Relaxed structures: SrGa2S2Se2

In SrGa2S2Se2, a fraction x of the Ga atoms was replaced by Al. Every composition used one cell of 14 atoms with 4 of these sites, and the atoms and the lattice relaxed.

SrGa2S2Se2 (Cccm), relaxed in r2SCAN+D4:
{"group": "Cccm", "cell": {"a": 6.148, "b": 10.653, "c": 10.73}, "sites": [["Ga", "8l", 0.0061, 0.2638, 0.5], ["S", "8l", 0.2289, 0.0877, 0.5], ["Se", "8k", 0.25, 0.25, 0.1699], ["Sr", "4a", 0, 0, 0.25]]}

Sr2AlGa3S4Se4 (Pm), relaxed in PBEsol:
{"group": "Pm", "cell": {"a": 6.11, "b": 10.615, "c": 6.112, "beta": 119.84}, "sites": [["Al", "1a", 0.2733, 0, 0.5276], ["Ga", "1a", 0.7327, 0, 0.4735], ["Ga", "1b", 0.2567, 0.5, 0.5278], ["Ga", "1b", 0.7396, 0.5, 0.4698], ["S", "1a", 0.3153, 0, 0.1755], ["S", "1a", 0.6848, 0, 0.8282], ["S", "1b", 0.1383, 0.5, 0.827], ["S", "1b", 0.8578, 0.5, 0.1706], ["Se", "2c", 0.0047, 0.1722, 0.5025], ["Se", "2c", 0.4979, 0.327, 0.4988], ["Sr", "2c", 0.9981, 0.2501, 0.9987]]}

Sr2AlGa3S4Se4 (Pm), relaxed in r2SCAN+D4:
{"group": "Pm", "cell": {"a": 6.128, "b": 10.746, "c": 6.144, "beta": 119.81}, "sites": [["Al", "1a", 0.2722, 0, 0.5261], ["Ga", "1a", 0.7329, 0, 0.4753], ["Ga", "1b", 0.2561, 0.5, 0.5259], ["Ga", "1b", 0.7412, 0.5, 0.4715], ["S", "1a", 0.3183, 0, 0.1795], ["S", "1a", 0.6803, 0, 0.8246], ["S", "1b", 0.1397, 0.5, 0.8235], ["S", "1b", 0.8574, 0.5, 0.1738], ["Se", "2c", 0.0046, 0.1689, 0.5027], ["Se", "2c", 0.4984, 0.3302, 0.4984], ["Sr", "2c", 0.998, 0.2502, 0.9987]]}

SrAlGaS2Se2 (Ama2), relaxed in PBEsol:
{"group": "Ama2", "cell": {"a": 10.624, "b": 10.608, "c": 6.093}, "sites": [["Al", "4b", 0.25, 0.2642, 0.0083], ["Ga", "4b", 0.25, 0.2375, 0.4947], ["S", "4b", 0.25, 0.0882, 0.2258], ["S", "4b", 0.25, 0.4149, 0.2697], ["Se", "8c", 0.0778, 0.2519, 0.752], ["Sr", "4a", 0, 0, 0.9975]]}

SrAlGaS2Se2 (Ama2), relaxed in r2SCAN+D4:
{"group": "Ama2", "cell": {"a": 10.763, "b": 10.667, "c": 6.108}, "sites": [["Al", "4b", 0.25, 0.2636, 0.0085], ["Ga", "4b", 0.25, 0.2385, 0.4946], ["S", "4b", 0.25, 0.0903, 0.2275], ["S", "4b", 0.25, 0.4132, 0.2673], ["Se", "8c", 0.0813, 0.2522, 0.7525], ["Sr", "4a", 0, 0, 0.9971]]}

Sr2Al3GaS4Se4 (Pm), relaxed in PBEsol:
{"group": "Pm", "cell": {"a": 6.082, "b": 10.633, "c": 6.107, "beta": 119.72}, "sites": [["Al", "1a", 0.2693, 0, 0.5262], ["Al", "1a", 0.7295, 0, 0.4763], ["Al", "1b", 0.746, 0.5, 0.473], ["Ga", "1b", 0.2589, 0.5, 0.526], ["S", "1a", 0.3165, 0, 0.1767], ["S", "1a", 0.6822, 0, 0.8258], ["S", "1b", 0.1392, 0.5, 0.8251], ["S", "1b", 0.8569, 0.5, 0.1712], ["Se", "2c", 0.5021, 0.328, 0.4974], ["Se", "2c", 0.9993, 0.1712, 0.5013], ["Sr", "2c", 0.9994, 0.2503, 0.0013]]}

Sr2Al3GaS4Se4 (Pm), relaxed in r2SCAN+D4:
{"group": "Pm", "cell": {"a": 6.093, "b": 10.781, "c": 6.14, "beta": 119.65}, "sites": [["Al", "1a", 0.2692, 0, 0.5246], ["Al", "1a", 0.7308, 0, 0.4782], ["Al", "1b", 0.7464, 0.5, 0.4745], ["Ga", "1b", 0.2573, 0.5, 0.5241], ["S", "1a", 0.321, 0, 0.1811], ["S", "1a", 0.6789, 0, 0.8217], ["S", "1b", 0.1386, 0.5, 0.821], ["S", "1b", 0.8557, 0.5, 0.1748], ["Se", "2c", 0, 0.1676, 0.5016], ["Se", "2c", 0.5019, 0.3315, 0.4972], ["Sr", "2c", 0.9992, 0.2503, 0.0012]]}

SrAl2S2Se2 (Cccm), relaxed in r2SCAN+D4:
{"group": "Cccm", "cell": {"a": 6.077, "b": 10.674, "c": 10.8}, "sites": [["Al", "8l", 0.0076, 0.2615, 0.5], ["S", "8l", 0.231, 0.0897, 0.5], ["Se", "8k", 0.25, 0.25, 0.1673], ["Sr", "4a", 0, 0, 0.25]]}
